Relaxed structures: R3m CsGeI3(11-20) on P21/c As2Se3(010)

2 cells of CsGeI3(11-20) on 2 of As2Se3(010), with [1-102] along [100]; the film is strained by +2.5% and +0.6% in the plane and −0.5% along its normal. The learned potential PET-MAD placed the film on the substrate, for up to three pairs of terminations. DFT then relaxed up to 6 Å on each side of the interface, with the rest of the substrate held and the rest of the film rigid, and the same atoms of each slab alone.

The strained slab of R3m CsGeI3(11-20) alone (12 Cs, 12 Ge and 36 I atoms), relaxed in r2SCAN+rVV10:
60
Lattice="8.6126 0 0 -0.1093 12.1222 0 0 0 38.4" pbc="T T F"
I 4.995 1.641 7.049
I 4.954 7.714 7.058
Ge 2.821 1.595 8.65
Ge 2.772 7.659 8.65
I 2.342 4.919 8.763
I 2.272 10.979 8.763
Cs 6.393 4.74 9.133
Cs 6.354 10.809 9.133
I 8.572 1.778 10.845
I 8.513 7.832 10.842
I 4.181 1.806 11.011
I 4.121 7.875 11.015
Ge 6.832 1.632 12.976
Cs 2.221 4.824 12.971
I 6.466 4.898 12.973
Ge 6.777 7.693 12.976
Cs 2.166 10.885 12.971
I 6.412 10.959 12.973
I 0.057 1.784 15.018
I 0.002 7.845 15.018
I 4.356 1.788 15.073
I 4.301 7.849 15.073
Ge 2.526 1.632 17.125
Cs 6.527 4.824 17.12
I 2.16 4.898 17.122
Ge 2.471 7.693 17.125
Cs 6.473 10.885 17.12
I 2.105 10.959 17.122
I 0.05 1.788 19.222
I 4.363 1.784 19.167
I -0.005 7.849 19.222
I 4.308 7.845 19.167
Ge 6.832 1.632 21.274
Cs 2.221 4.824 21.269
I 6.466 4.898 21.271
Ge 6.777 7.693 21.274
Cs 2.166 10.885 21.269
I 6.412 10.959 21.271
I 0.057 1.784 23.316
I 0.002 7.845 23.316
I 4.356 1.788 23.371
I 4.301 7.849 23.371
Ge 2.526 1.632 25.424
Cs 6.527 4.824 25.418
I 2.16 4.898 25.42
Ge 2.471 7.693 25.424
Cs 6.473 10.885 25.418
I 2.105 10.959 25.42
I 8.509 1.802 27.417
I 8.454 7.863 27.417
I 4.289 1.775 27.551
I 4.235 7.836 27.551
Cs 2.164 4.739 29.264
Cs 2.109 10.8 29.264
I 6.606 4.918 29.687
I 6.552 10.979 29.687
Ge 7.161 1.585 29.801
Ge 7.107 7.646 29.801
I 0.766 1.64 31.375
I 0.711 7.701 31.375
